Relaxed structures: amorphous Si82Al18 oxynitride with 65% N

A learned potential made each cell by melting and quenching, and DFT then relaxed it at 0 K.

A cell of the glass, with its volume free (Al8N38O21Si33), relaxed in r2SCAN+rVV10:
100
Lattice="10.3499 0 0 0 10.3499 0 0 0 10.3499" pbc="T T T"
O 7.729 2.888 0.141
Si 2.418 7.214 0.06
O 3.79 0.576 0.239
Si 10.089 0.663 0.188
Si 4.817 4.918 0.341
N 2.035 2.601 0.599
N 10.068 4.138 0.601
N 3.658 6.181 0.628
O 8.848 6.673 0.609
Si 10.313 5.818 0.793
Si 3.024 9.829 1.219
Si 8.634 3.431 1.323
N 2.104 8.326 1.351
Si 6.065 8.859 1.421
Al 7.261 6.095 1.47
O 6.945 10.271 1.621
N 10.123 1.443 1.796
O 5.034 4.773 2.007
N 4.499 9.382 2.002
Si 1.479 1.945 2.078
O 0.427 6.505 2.177
O 2.254 0.487 2.289
Si 3.756 5.786 2.333
O 7.418 2.466 2.429
N 8.091 4.735 2.363
N 6.504 7.532 2.377
O 10.033 9.006 2.53
Si 0.937 7.995 2.601
O 2.413 4.959 2.691
Si 6.937 0.957 2.873
Al 9.666 0.207 3.224
O 5.388 1.291 3.237
N 4.032 6.939 3.545
Si 4.515 10.287 3.489
N 1.801 2.647 3.646
Si 7.454 3.739 3.57
Si 5.583 7.647 3.821
N 8.043 0.512 4.061
Si 1.773 4.404 4.093
N 1.475 7.929 4.296
N 6.102 4.085 4.525
O 0.323 4.984 4.451
N 5.363 9.203 4.51
O 8.554 3.065 4.567
N 0.462 0.247 4.698
N 3.352 0.283 4.735
Si 1.969 1.305 4.75
Si 2.879 7.04 4.83
O 6.288 6.892 5.043
Si 8.084 1.699 5.324
N 2.765 5.331 5.251
Si 0.54 8.898 5.459
Si 6.563 5.426 5.593
Al 9.833 6.001 5.6
N 9.517 7.932 5.845
Si 4.229 9.506 5.778
Si 5.449 3.229 5.939
N 6.467 1.822 6.029
N 8.162 5.365 5.995
N 3.461 8.005 6.19
N 1.49 1.967 6.268
Si 0.247 0.837 6.413
N 3.789 3.161 6.521
Si 3.731 4.899 6.617
N 9.079 1.486 6.678
N 5.477 4.865 6.789
N 0.961 9.721 6.942
O 4.889 10.215 7.087
Si 6.398 0.522 7.211
Si 8.627 8.284 7.309
N 10.245 5.599 7.432
Si 2.456 2.619 7.459
Si 8.56 5.354 7.63
N 7.511 9.57 7.572
N 2.923 5.837 7.826
Si 3.54 7.438 7.829
O 5.11 7.355 8.216
Al 8.597 2.223 8.3
O 7.93 3.932 8.271
N 7.871 6.899 8.268
Si 1.302 5.418 8.35
N 1.563 3.727 8.514
O 3.015 1.594 8.562
O 9.805 8.409 8.608
N 6.779 1.429 8.678
Al 1.131 9.178 8.66
N 2.674 8.236 9.036
Si 6.366 7.015 9.133
N 10.035 1.89 9.374
Al 6.449 3.21 9.37
Al 7.244 10.158 9.428
Si 0.75 3.129 9.902
N 1.08 6.211 9.923
N 4.681 3.351 9.975
Al 8.703 8.109 9.971
Si 3.459 2.088 10.06
O 1.038 10.129 10.15
N 6.303 5.628 10.17
N 6.68 8.472 10.152
O 8.807 9.971 10.315

A cell of the glass, with its volume free (Al7N37O21Si33), relaxed in r2SCAN+rVV10:
98
Lattice="10.3306 0 0 0 10.3306 0 0 0 10.3306" pbc="T T T"
Si 1.591 8.71 0.145
N 5.765 9.432 0.227
Si 2.642 1.195 0.257
O 2.804 7.774 0.644
N 5.291 4.11 0.697
Si 9.221 7.228 0.784
N 0.097 8.396 0.803
Si 6.406 2.699 0.932
Al 9.91 10.222 0.876
N 1.872 10.238 1.013
O 9.453 5.722 1.341
N 2.933 2.374 1.443
Si 1.817 3.744 1.398
N 7.865 3.337 1.546
Al 9.382 2.333 1.703
N 5.5 1.46 1.802
N 8.008 8.086 1.795
Al 5.493 9.995 1.917
N 4.816 6.715 1.972
O 0.445 3.302 2.1
Si 8.334 4.826 2.145
Si 4.633 4.923 2.128
Si 3.424 7.757 2.142
Si 6.415 7.272 2.206
N 2.801 4.874 2.259
O 6.989 5.756 2.327
N 9.485 0.685 2.479
Si 4.243 2.261 2.645
N 3.943 9.3 2.768
Al 2.415 0.158 2.925
N 5.157 3.628 3.174
N 6.285 8.807 3.205
N 2.288 7.344 3.412
O 8.898 4.64 3.649
Si 7.987 8.595 3.577
Si 2.571 5.704 3.758
N 3.463 1.42 3.911
N 1.093 9.82 4.046
Si 9.909 0.323 4.093
O 4.137 5.61 4.234
Si 4.903 8.967 4.372
N 8.399 7.247 4.502
Si 6.092 3.435 4.624
O 7.136 2.202 4.682
Si 1.917 8.486 4.706
Si 8.332 5.577 4.849
N 8.482 9.773 4.802
O 1.645 5.299 5.009
N 6.672 5.017 5.088
O 5.476 7.606 5.143
O 9.93 1.603 5.176
Si 5.279 6.032 5.326
O 3.421 8.98 5.251
Si 4.21 1.373 5.433
N 5.47 10.297 5.489
Al 7.335 0.78 5.707
N 4.906 2.912 5.807
N 9.53 5.453 6.075
N 1.196 7.811 6.115
Si 0.828 6.102 6.186
Al 8.489 8.111 6.153
N 4.47 5.641 6.743
Si 9.894 1.466 6.813
N 3.496 0.743 6.899
Si 4.615 9.72 7.012
O 0.641 0.222 7.069
Si 4.477 3.936 7.094
O 7.339 7.181 7.099
N 8.313 1.084 7.396
Si 0.674 8.941 7.434
O 9.479 8.51 7.507
Si 9.751 4.621 7.551
N 10.259 2.952 7.7
O 4.263 8.252 7.68
N 2.974 3.409 7.753
N 0.968 5.474 7.787
O 5.772 10.277 8.047
Si 2.984 1.764 8.12
Si 4.507 6.692 8.118
O 5.468 3.748 8.385
O 8.408 4.968 8.42
Si 7.545 6.404 8.517
Si 2.202 4.727 8.719
O 1.552 8.786 8.823
N 5.916 6.283 9.046
Si 8.258 1.212 9.163
N 1.734 1.489 9.192
N 3.549 5.667 9.189
Si 0.487 2.636 9.316
O 4.028 1.098 9.546
Si 5.107 4.865 9.549
Si 5.606 0.468 9.583
N 8.262 7.268 9.742
N 6.748 1.737 9.818
O 8.513 10.047 9.926
N 1.343 3.994 10.04
N 9.599 1.822 10.171
Al 7.4 8.747 10.303

A cell of the glass, with its volume free (Al7N39O20Si34), relaxed in r2SCAN+rVV10:
100
Lattice="10.5019 0 0 0 10.5019 0 0 0 10.5019" pbc="T T T"
O 10.347 1.006 0.624
N 1.242 4.6 0.595
N 2.652 9.628 0.605
N 7.713 1.723 0.663
N 7.639 9.386 0.905
Al 6.373 3.042 1.014
N 5.245 10.252 0.985
Si 1.166 8.893 1.092
O 9.03 5.962 1.181
Si 9.232 1.739 1.494
Al 0.35 5.907 1.532
Al 6.782 0.411 1.826
Si 1.1 3.511 1.842
Si 3.914 9.591 1.79
O 10.027 3.039 1.933
N 1.297 7.385 1.866
N 2.252 2.294 2.202
N 7.151 4.215 2.161
Si 7.66 8.554 2.374
N 0.713 9.91 2.417
N 5.392 2.383 2.49
Si 7.901 5.679 2.451
N 6.796 7.072 2.541
N 3.923 7.987 2.664
Si 1.753 0.681 2.868
O 8.846 0.974 2.87
O 4.882 5.185 2.927
N 3.444 0.236 3.015
Si 3.836 1.929 2.998
O 0.698 4.79 2.98
O 9.145 8.264 2.99
Si 5.171 6.813 3.188
Si 5.897 3.908 3.287
Si 2.315 7.457 3.276
O 6.808 9.812 3.317
Si 10.418 9.046 3.705
O 8.566 5.492 3.918
N 2.598 6.002 4.17
Si 9.753 1.058 4.334
N 0.969 1.257 4.28
Si 1.167 5.108 4.539
N 1.24 8.281 4.47
N 3.648 2.389 4.68
O 9.606 9.998 4.777
N 6.135 3.594 4.934
N 5.154 6.827 4.919
Al 6.246 10.332 4.896
O 9.06 2.239 5.059
Si 2.002 2.241 5.227
O 1.324 3.701 5.269
Si 8.885 5.692 5.528
N 0.098 6.034 5.483
Si 3.658 6.157 5.551
Al 7.59 2.78 5.778
Si 4.701 3.28 5.774
N 8.05 7.138 6.039
Si 1.013 7.44 5.998
N 6.81 1.063 6.122
Si 6.279 7.447 6.09
N 5.954 9.134 6.188
N 3.815 4.633 6.301
N 8.494 4.33 6.499
N 2.588 6.975 6.618
O 2.202 1.681 6.727
N 0.032 8.161 7.244
Si 6.843 10.218 7.204
O 5.804 6.739 7.414
Si 8.824 7.9 7.401
O 10.329 2.443 7.609
N 4.936 2.948 7.648
O 8.137 9.345 7.582
Si 9.2 3.612 7.864
Si 1.353 2.105 8.041
Si 3.57 4.287 7.979
Si 2.796 6.915 8.347
N 7.752 2.748 8.44
N 2.052 3.635 8.546
N 2.445 8.575 8.661
Si 6.351 3.681 8.848
Si 0.749 8.02 8.821
N 6.424 0.309 8.92
O 3.852 0.511 8.902
Si 5.041 1.544 8.897
N 3.895 5.712 8.893
O 8.704 7.172 8.854
O 9.085 0.53 9.038
N 1.331 0.664 9.006
N 1.275 6.413 9.061
Al 5.595 6.454 9.073
N 9.802 4.517 9.156
Si 7.787 1.359 9.426
Si 0.981 4.76 9.436
Si 2.638 10.068 9.415
N 6.785 5.132 9.566
Si 10.432 0.129 9.781
Al 8.539 5.71 9.772
O 5.672 8.037 9.808
N 5.455 2.743 10
N 0.16 8.965 10.165
Si 6.243 9.381 10.408

A cell of the glass, with its volume free (Al8N38O21Si33), relaxed in r2SCAN+rVV10:
100
Lattice="10.4117 0 0 0 10.4117 0 0 0 10.4117" pbc="T T T"
O 4.26 3.626 0.223
Si 6.781 1.703 0.426
N 10.332 9.525 0.38
O 7.583 3.091 0.536
Si 4.131 8.847 0.532
Al 8.298 9.464 0.494
N 0.552 6.484 0.6
Si 0.959 8.111 0.587
Si 7.111 4.634 0.655
N 5.363 7.703 0.721
O 8.539 5.311 1.116
N 2.514 8.355 1.079
O 2.842 5.43 1.298
Si 4.245 4.391 1.616
N 3.896 10.257 1.554
O 0.51 1.563 1.686
N 5.834 5.048 1.779
Si 9.958 5.665 1.834
O 6.095 1.595 1.898
Si 10.258 0.077 1.954
Si 5.754 6.764 2.021
N 8.626 10.127 2.216
N 0.577 4.364 2.428
Si 2.655 9.462 2.428
O 7.236 7.194 2.512
Si 5.016 0.615 2.554
Si 2.153 4.966 2.783
Si 0.417 2.7 2.91
N 3.374 3.76 2.904
O 4.5 6.89 3.027
N 1.016 9.735 2.965
N 9.795 6.653 3.246
O 9.307 2.343 3.313
N 5.878 9.721 3.296
Si 7.596 10.025 3.554
O 4.13 1.384 3.661
Si 8.279 7.202 3.748
N 2.335 6.05 4.077
N 3.152 9.272 4.093
Si 3.225 2.639 4.182
N 1.472 2.406 4.276
O 8.236 8.719 4.304
O 7.533 3.674 4.396
Si 4.035 6.306 4.494
Si 4.808 9.311 4.587
Si 1.505 9.594 4.628
Si 8.431 2.302 4.669
O 5.189 5.069 4.663
Al 0.654 6.57 4.675
N 7.564 0.824 4.757
Si 6.824 4.905 5.133
N 7.536 6.457 5.119
N 5.058 7.729 5.288
O 0.898 8.213 5.424
N 3.845 3.062 5.668
N 1.193 0.217 5.91
Si 0.74 1.935 5.895
O 10.383 5.623 5.944
O 5.371 10.158 5.866
N 9.463 2.234 5.982
Si 6.746 7.618 6.165
Si 6.915 0.206 6.26
Si 4.734 4.266 6.451
N 3.7 5.828 6.521
N 6.442 4.538 6.707
N 7.598 9.024 6.755
Si 4.432 7.413 6.865
Al 1.181 9.13 7.083
Al 3.107 2.406 7.231
N 1.385 2.768 7.244
N 6.905 1.464 7.426
N 2.982 8.148 7.378
Si 10.037 5.521 7.5
Al 8.676 2.205 7.661
N 5.894 7.258 7.659
N 3.965 0.892 7.774
Si 2.594 6.339 7.825
O 8.696 6.64 7.756
N 4.545 3.431 8.038
N 9.188 4.135 8.149
Al 7.497 5.067 8.11
Si 8.478 8.335 8.102
O 9.973 9.084 8.075
Si 5.378 1.765 8.208
N 1.022 6.066 8.364
Si 3.389 9.858 8.402
Al 0.405 3.036 8.772
N 1.745 9.894 8.773
N 9.885 1.425 8.891
N 3.345 5.698 9.233
Si 0.198 10.379 9.179
Si 4.69 4.542 9.348
Al 5.998 7.973 9.412
N 4.55 9.194 9.37
N 6.373 5.058 9.558
N 7.796 8.314 9.614
O 5.575 1.747 9.79
O 1.223 3.91 10.038
Si 1.762 5.425 10.065
O 7.666 0.517 10.331

A cell of the glass, with its volume free (Al7N39O20Si34), relaxed in r2SCAN+rVV10:
100
Lattice="10.485 0 0 0 10.485 0 0 0 10.485" pbc="T T T"
N 7.17 5.538 0.013
Si 8.089 1.593 0.066
Si 3.931 4.341 0.167
O 9.794 1.469 0.333
N 7.779 8.35 0.256
Si 8.35 6.633 0.407
N 5.522 3.747 0.486
Si 2.642 1.783 0.586
N 1.18 6.144 0.736
Si 2.74 6.866 0.689
N 5.361 9.289 0.88
N 4.073 1.114 1.207
Al 5.545 2.11 1.432
N 7.358 1.77 1.555
Al 6.215 5.197 1.621
O 3.433 4.413 1.732
N 2.183 9.634 1.654
Si 4.014 9.961 1.704
N 1.64 2.421 1.863
Al 6.664 8.516 1.95
Al 0 1.603 2.024
N 9.073 6.264 2.075
O 3.194 7.054 2.207
Si 0.367 6.282 2.253
N 5.893 6.859 2.429
Si 2.254 3.834 2.694
N 10.158 0.015 2.928
O 9.461 2.799 2.916
O 0.566 7.779 2.915
Si 7.689 2.658 2.983
N 7.247 4.354 2.956
Si 1.044 9.363 2.972
O 5.572 2.568 3.12
N 0.95 4.896 3.102
Si 4.465 7.491 3.118
N 4.427 9.235 3.256
Si 8.188 5.638 3.429
N 7.467 9.283 3.394
Si 8.742 10.366 3.9
Al 10.373 3.794 4.081
N 3.168 3.577 4.206
O 3.898 1.06 4.3
N 7.837 1.471 4.33
Si 4.517 2.527 4.328
N 1.906 9.646 4.402
Si 3.575 10 4.537
O 7.62 6.768 4.563
O 9.062 4.826 4.729
O 4.113 7.119 4.652
Si 7.561 8.462 4.862
N 8.976 9.312 5.334
O 0.798 3.254 5.447
Si 2.262 3.909 5.633
Si 6.867 1.567 5.718
N 5.548 2.638 5.749
N 2.159 5.62 5.861
Al 6.395 6.317 5.941
Si 3.708 6.296 5.985
O 6.311 8.154 5.977
N 4.985 5.201 6.061
Si 1.843 9.472 6.105
N 3.571 9.714 6.247
Si 8.902 4.937 6.435
N 0.881 8.113 6.604
Si 9.979 9.19 6.732
O 0.627 10.451 6.742
O 10.078 5.907 6.801
N 6.972 0.521 6.913
Si 4.944 3.759 6.943
O 7.556 5.585 6.934
Si 1.084 6.462 6.885
N 3.16 3.342 7.095
O 9.038 3.471 7.061
Al 4.919 8.812 7.136
N 3.875 7.269 7.385
N 8.816 9.094 8.014
Si 7.986 0.146 8.135
O 9.323 1.142 8.39
O 5.736 3.893 8.358
Si 2.258 2.937 8.474
N 1.596 6.115 8.483
N 0.68 2.442 8.562
Si 9.544 3.151 8.606
O 5.75 8.952 8.637
Si 3.108 6.923 8.825
Si 0.281 0.885 9.384
O 10.069 4.523 9.405
N 8.028 2.982 9.543
Si 9.261 8.612 9.623
N 7.345 0.268 9.735
Si 6.728 4.091 9.706
Si 0.406 5.881 9.694
N 9.604 6.976 9.791
N 1.952 0.678 9.941
N 3.036 3.1 9.936
N 0.104 9.63 9.901
N 2.7 8.171 9.99
Si 6.379 9.348 10.048
N 3.781 5.938 10.116
Si 1.738 9.517 10.463
